Relaxed surfaces of BO3Na3 (P63/m)

Miller indices refer to the conventional cell with roughly a = 6.5 Å, c = 4.6 Å. A slab's termination, or an adsorbate's site, needn't be the most stable one. Unless it was free, the lattice is the bulk crystal's, which may come from another functional.

A (0001) slab (6 B, 18 Na and 18 O atoms), relaxed in r2SCAN:
42
Lattice="6.4092 0 0 -3.2046 5.5505 0 0 0 26.6887" pbc="T T F"
B 0 3.7 7.345
Na 4.466 0.503 7.449
Na 1.407 1.432 7.449
O -0.63 2.45 7.389
Na 3.741 3.616 7.449
O 1.398 3.78 7.389
O -0.768 4.871 7.389
O 4.04 0.733 9.787
O 1.819 1.685 9.787
B 3.205 1.85 9.783
Na -0.534 2.041 9.781
O 3.754 3.132 9.787
Na 1.704 4.068 9.781
Na -1.17 4.992 9.781
Na 4.405 0.554 12.157
Na 1.482 1.459 12.157
O -0.562 2.425 12.158
Na 3.727 3.538 12.157
B 0 3.7 12.16
O 1.386 3.851 12.158
O -0.824 4.825 12.158
O 4.028 0.726 14.53
O 1.819 1.699 14.53
B 3.205 1.85 14.529
Na -0.523 2.013 14.532
O 3.767 3.126 14.53
Na 1.723 4.092 14.532
Na -1.2 4.997 14.532
Na 4.375 0.558 16.908
Na 1.5 1.483 16.908
O -0.55 2.418 16.902
Na 3.738 3.51 16.908
B 0 3.7 16.906
O 1.385 3.865 16.902
O -0.836 4.818 16.902
Na -0.536 1.935 19.24
Na 1.797 4.119 19.24
Na -1.261 5.048 19.24
O 3.973 0.679 19.3
O 1.806 1.77 19.3
B 3.205 1.85 19.343
O 3.835 3.101 19.3
